Relaxed point defects in GeCu2S3 (Cc)

Each is one defect in a periodic cell, named by the atoms that it adds and removes. Nearby atoms may have rearranged, and its site needn't be the most stable one. Unless it was free, the lattice is the bulk crystal's, which may come from another functional.

Ge in place of one Cu atom (Cu15Ge9S24, charge +1), loosely relaxed in r2SCAN:
48
Lattice="-5.2708 5.6058 6.1266 -5.2708 -5.6058 6.1266 7.5739 5.6058 6.0374" pbc="T T T"
Cu -1.053 2.785 3.063
Ge -0.981 -0.982 3.18
S 1.126 2.847 3.755
S -2.12 0.914 3.887
Cu 1.143 2.894 6.016
Cu -2.192 4.691 6.034
Cu 4.367 4.677 6.144
Ge -5.23 -4.682 6.215
Ge -1.907 1.037 6.259
S 0.22 1.015 6.832
S 3.294 2.808 6.807
S -0.018 4.691 6.754
S -3.116 2.792 6.86
S 6.527 4.628 6.859
S -2.711 -0.933 7.099
Cu 0.096 0.921 9.11
Cu -3.148 2.796 9.137
Cu 3.29 2.759 9.082
Ge -0.004 4.625 9.084
Cu -3.173 6.548 9.144
Cu 3.301 6.571 9.075
Cu -6.337 0.931 9.16
Ge -2.937 -0.964 9.384
S 2.162 4.669 9.55
S -0.976 2.79 9.84
S -7.353 -0.947 9.889
S 2.251 0.921 9.911
S -7.389 2.808 9.904
S -4.127 4.662 9.924
S -0.997 6.568 9.88
S 2.268 8.411 9.875
S -0.813 -0.936 10.005
S -4.164 0.928 9.951
Ge 2.419 4.579 11.978
Cu -1.004 2.858 12.091
Cu -7.312 2.765 12.157
Cu -4.178 4.672 12.211
Ge -0.96 6.589 12.231
Cu 2.296 8.358 12.156
Ge -4.085 0.996 12.301
S -1.95 0.964 12.912
S 1.121 2.685 12.94
S 1.185 6.527 12.886
S -8.387 0.977 12.982
S -5.175 2.791 12.971
S -2.02 4.669 12.96
Cu -5.157 2.81 15.248
Ge -1.907 4.607 15.322

Ge in place of one Cu atom (Cu15Ge9S24, charge +2, atomic moments summing to 0.8 μB), loosely relaxed in r2SCAN:
48
Lattice="-5.2708 5.6058 6.1266 -5.2708 -5.6058 6.1266 7.5739 5.6058 6.0374" pbc="T T T"
Ge -0.986 -0.986 3.222
S 1.12 2.806 3.778
S -2.095 0.942 3.865
Cu 4.256 4.651 6.003
Cu -2.09 -2.805 6.069
Cu 1.127 2.819 6.05
Cu -2.098 4.681 6.07
Ge -5.201 -4.557 6.2
Ge -1.95 0.887 6.194
S 0.159 0.936 6.832
S 3.283 2.798 6.816
S -3.141 -0.96 6.893
S -2.987 2.771 6.898
S 0.072 4.667 6.853
S 6.353 4.862 6.905
Cu 3.332 6.484 9.044
Cu 0.078 0.931 9.114
Cu 3.308 2.803 9.092
Cu -3.144 6.544 9.139
Cu -6.304 -2.812 9.158
Cu -6.327 0.951 9.195
Cu -3.099 2.787 9.17
Ge 0.163 4.611 9.207
Ge -3.042 -1 9.26
S 2.295 8.381 9.684
S 2.293 4.663 9.849
S -0.902 -0.955 9.859
S -7.313 -0.95 9.911
S -4.159 0.92 9.947
S 2.249 0.945 9.883
S -7.379 2.809 9.921
S -0.933 2.804 9.872
S -4.115 4.655 9.897
S -0.967 6.538 9.899
Cu -0.922 2.812 12.139
Cu 2.267 4.648 12.135
Ge 2.34 8.432 12.096
Cu -4.159 4.647 12.188
Ge -0.947 6.597 12.226
Ge -4.095 0.991 12.3
S -1.956 0.952 12.895
S -5.202 2.798 12.939
S 1.228 2.807 12.92
S -1.982 4.651 12.947
S 1.221 6.475 12.934
S -8.366 0.937 12.978
Cu -5.182 2.781 15.209
Ge -1.849 4.693 15.284

One Cu vacancy (Cu31Ge16S48, charge -1), relaxed in r2SCAN:
95
Lattice="12.8447 0 -0.0891 -4.1192 0 12.2086 6.4223 -11.2116 -0.0446" pbc="T T T"
Ge 12.901 -10.231 0.005
Ge 6.451 -10.205 0.071
Ge 9.677 -4.658 0.054
Ge 3.316 -4.614 0.078
S 15.034 -10.256 0.625
S 8.592 -10.262 0.664
S 5.414 -8.394 0.666
S 11.765 -8.441 0.652
S 8.501 -6.503 0.735
S 14.988 -6.531 0.673
S 5.41 -4.74 0.652
S 11.816 -4.665 0.652
S 2.143 -2.839 0.715
S 8.566 -2.841 0.674
S 5.339 -0.934 0.743
S 11.762 -0.937 0.701
Cu 8.565 -10.257 2.947
Cu 14.994 -10.262 2.909
Cu 5.388 -8.426 2.919
Cu 11.799 -8.429 2.923
Cu 5.349 -4.661 2.919
Cu 11.782 -4.659 2.936
Cu 8.585 -2.831 2.945
Ge 8.679 -6.584 3.033
Ge 15.088 -6.589 3.013
Cu 2.172 -2.827 2.987
Ge 11.87 -0.986 3.044
Ge 5.447 -0.984 3.09
S 17.159 -10.28 3.696
S 7.544 -8.363 3.72
S 13.958 -8.375 3.685
S 4.368 -6.556 3.74
S 10.79 -6.552 3.714
S 13.944 -4.685 3.731
S 4.332 -2.78 3.75
S 10.744 -2.774 3.713
S 7.573 -0.947 3.726
S 10.725 -10.289 3.752
S 7.509 -4.694 3.764
S 1.152 -0.947 3.768
Cu 7.557 -8.386 5.991
Cu 13.984 -8.387 5.96
Cu 4.323 -6.56 6.023
Cu 10.747 -6.557 5.995
Cu 4.342 -2.79 6.022
Cu 10.769 -2.784 5.986
Cu 7.54 -0.952 6.012
Ge 4.414 -10.231 6.139
Ge 10.838 -10.234 6.102
Ge 7.624 -4.629 6.111
Cu 1.117 -0.952 6.054
Ge 1.205 -4.637 6.173
S 12.965 -10.268 6.736
S 6.54 -10.267 6.778
S 3.294 -8.442 6.819
S 9.712 -8.444 6.764
S 6.484 -6.531 6.828
S 12.905 -6.53 6.785
S 3.33 -4.667 6.812
S 9.747 -4.663 6.76
S 0.085 -2.839 6.828
S 6.502 -2.839 6.783
S 9.699 -0.924 6.813
S 3.277 -0.928 6.853
Cu 12.931 -10.257 9.027
Cu 9.747 -8.426 9.038
Cu 9.725 -4.663 9.046
Cu 6.504 -10.257 9.067
Cu 3.296 -8.395 9.095
Cu 3.263 -4.7 9.105
Cu 0.111 -2.833 9.105
Cu 6.521 -2.835 9.059
Ge 6.587 -6.584 9.185
Ge 13.066 -6.586 9.15
Ge 3.382 -0.988 9.209
Ge 9.805 -0.976 9.169
S 15.091 -10.288 9.825
S 5.467 -8.375 9.847
S 11.904 -8.368 9.792
S 8.717 -6.554 9.812
S 11.882 -4.693 9.842
S 8.683 -2.778 9.809
S 5.512 -0.949 9.831
S 8.668 -10.287 9.86
S 2.282 -6.558 9.924
S 5.443 -4.69 9.9
S 2.266 -2.781 9.871
S -0.907 -0.95 9.873
Cu 11.988 -8.392 12.076
Cu 5.463 -8.343 12.131
Cu 8.701 -6.56 12.099
Cu 8.711 -2.79 12.08
Cu 5.481 -0.951 12.122
Cu 2.264 -2.828 12.156
Cu -0.945 -0.951 12.161
